Relaxed structures: Fm-3m TiN(100) on P-4m2 CdZnTe2(112) [zincblende (110)]

6 cells of TiN(100) on 1 of CdZnTe2(112), with [011] along [1-10]; the film is strained by +4.7% and −0.4% in the plane and −0.7% along its normal. The learned potential PET-MAD placed the film on the substrate, for up to three pairs of terminations. DFT then relaxed up to 6 Å on each side of the interface, with the rest of the substrate held and the rest of the film rigid, and the same atoms of each slab alone.

The interface (10 Cd, 36 N, 20 Te, 36 Ti and 10 Zn atoms), relaxed in r2SCAN+rVV10:
112
Lattice="6.2657 0 0 0 8.9427 0 0 0 48" pbc="T T F"
Te 1.535 8.486 7.044
Te 1.324 4.248 7.208
Cd 2.679 1.925 7.858
Zn 2.688 6.335 7.896
Cd 0.087 8.62 9.45
Zn 0.023 4.149 9.489
Te 4.729 6.304 9.489
Te 4.747 1.997 9.686
Te 1.564 4.096 11.673
Zn 3.133 1.951 11.787
Cd 3.133 6.423 11.787
Te 1.566 8.753 11.88
Te 4.699 1.897 13.929
Cd 0 4.228 14.022
Zn 0 8.699 14.022
Te 4.699 6.558 14.115
Te 1.566 8.645 16.165
Cd 3.133 2.033 16.257
Zn 3.133 6.504 16.257
Te 1.566 4.362 16.35
Te 4.699 6.45 18.4
Zn 0 4.309 18.493
Cd 0 8.78 18.493
Te 4.699 2.167 18.585
Te 1.566 4.255 20.635
Zn 3.133 2.114 20.728
Cd 3.133 6.585 20.728
Te 1.566 8.915 20.821
Te 4.665 2.056 22.904
Cd 6.251 4.372 22.95
Zn 6.243 8.864 22.95
Te 4.692 6.71 23.076
Te 1.49 8.783 25.123
Te 1.629 4.514 25.247
Zn 3.118 6.73 25.236
Cd 3.113 2.096 25.283
Zn 5.852 4.521 26.819
Te 4.776 2.301 27.537
Te 4.552 6.631 27.477
Cd 0.311 8.834 27.722
N 2.788 1.424 30.408
Ti 4.363 2.889 30.416
N 2.769 4.413 30.387
N 5.963 4.415 30.385
Ti 4.353 5.938 30.421
N 2.785 7.401 30.42
N 5.937 1.439 30.462
Ti 1.233 2.922 30.505
Ti 1.23 5.903 30.506
N 5.925 7.379 30.453
Ti 1.267 8.886 30.457
Ti 4.361 8.879 30.501
Ti 2.814 1.435 32.516
Ti 5.926 1.43 32.506
N 1.232 2.927 32.469
N 4.362 2.922 32.466
Ti 2.827 4.409 32.492
Ti 5.887 4.412 32.493
N 1.23 5.898 32.469
N 4.361 5.902 32.465
Ti 2.811 7.391 32.519
Ti 5.926 7.397 32.505
N 1.233 8.883 32.483
N 4.365 8.884 32.477
N 2.795 1.431 34.612
N 5.933 1.431 34.613
Ti 1.236 2.924 34.57
Ti 4.358 2.923 34.572
N 2.798 4.413 34.601
N 5.931 4.412 34.602
Ti 1.234 5.902 34.57
Ti 4.359 5.9 34.572
N 2.795 7.393 34.613
N 5.932 7.393 34.613
Ti 1.232 8.883 34.589
Ti 4.359 8.883 34.571
Ti 2.795 1.431 36.696
Ti 5.928 1.431 36.696
N 1.232 2.921 36.672
N 4.365 2.921 36.672
Ti 2.795 4.412 36.696
Ti 5.928 4.412 36.696
N 1.232 5.902 36.672
N 4.365 5.902 36.672
Ti 2.795 7.393 36.696
Ti 5.928 7.393 36.696
N 1.232 8.883 36.672
N 4.365 8.883 36.672
N 2.799 1.43 38.784
N 5.932 1.43 38.784
Ti 1.231 2.92 38.765
Ti 4.364 2.92 38.765
N 2.799 4.411 38.784
N 5.932 4.411 38.784
Ti 1.231 5.901 38.765
Ti 4.364 5.901 38.765
N 2.799 7.392 38.784
N 5.932 7.392 38.784
Ti 1.231 8.882 38.765
Ti 4.364 8.882 38.765
Ti 2.799 1.429 40.744
Ti 5.932 1.429 40.744
Ti 2.799 4.41 40.744
Ti 5.932 4.41 40.744
Ti 2.799 7.391 40.744
Ti 5.932 7.391 40.744
N 1.235 2.922 40.903
N 4.368 2.922 40.903
N 1.235 5.902 40.903
N 4.368 5.902 40.903
N 1.235 8.883 40.903
N 4.368 8.883 40.903

The strained slab of Fm-3m TiN(100) alone (36 N and 36 Ti atoms), relaxed in r2SCAN+rVV10:
72
Lattice="6.2657 0 0 0 8.9427 0 0 0 24" pbc="T T F"
N 2.819 1.433 6.734
N 5.952 1.433 6.734
N 2.82 4.414 6.734
N 5.952 4.414 6.734
N 2.819 7.395 6.734
N 5.952 7.395 6.734
Ti 1.252 2.923 6.888
Ti 4.385 2.924 6.888
Ti 1.252 5.904 6.887
Ti 4.386 5.904 6.888
Ti 1.252 8.885 6.887
Ti 4.385 8.886 6.888
N 1.253 2.924 8.847
N 4.386 2.924 8.847
N 1.253 5.904 8.847
N 4.386 5.905 8.847
N 1.253 8.886 8.847
N 4.386 8.885 8.847
Ti 2.819 1.433 8.883
Ti 5.952 1.433 8.883
Ti 2.819 4.414 8.883
Ti 5.952 4.414 8.883
Ti 2.819 7.395 8.883
Ti 5.952 7.395 8.883
Ti 1.252 2.924 10.934
Ti 4.385 2.924 10.934
Ti 1.253 5.904 10.934
Ti 4.386 5.904 10.934
Ti 1.252 8.886 10.934
Ti 4.385 8.885 10.934
N 2.819 1.433 10.977
N 5.952 1.433 10.977
N 2.819 4.414 10.977
N 5.952 4.414 10.977
N 2.819 7.395 10.977
N 5.952 7.395 10.977
N 1.254 2.924 13.036
N 4.387 2.924 13.036
N 1.254 5.905 13.036
N 4.387 5.905 13.036
N 1.254 8.886 13.036
N 4.387 8.886 13.036
Ti 2.817 1.434 13.06
Ti 5.95 1.434 13.06
Ti 2.817 4.415 13.06
Ti 5.95 4.415 13.06
Ti 2.817 7.396 13.06
Ti 5.95 7.396 13.06
N 2.821 1.433 15.148
N 5.954 1.433 15.148
Ti 1.253 2.923 15.128
Ti 4.386 2.923 15.128
N 2.821 4.414 15.148
N 5.954 4.414 15.148
Ti 1.253 5.904 15.128
Ti 4.386 5.904 15.128
N 2.821 7.395 15.148
N 5.954 7.395 15.148
Ti 1.253 8.885 15.128
Ti 4.386 8.885 15.128
Ti 2.821 1.432 17.108
Ti 5.954 1.432 17.108
Ti 2.821 4.413 17.108
Ti 5.954 4.413 17.108
Ti 2.821 7.394 17.108
Ti 5.954 7.394 17.108
N 1.257 2.924 17.267
N 4.39 2.924 17.267
N 1.257 5.905 17.267
N 4.39 5.905 17.267
N 1.257 8.886 17.267
N 4.39 8.886 17.267
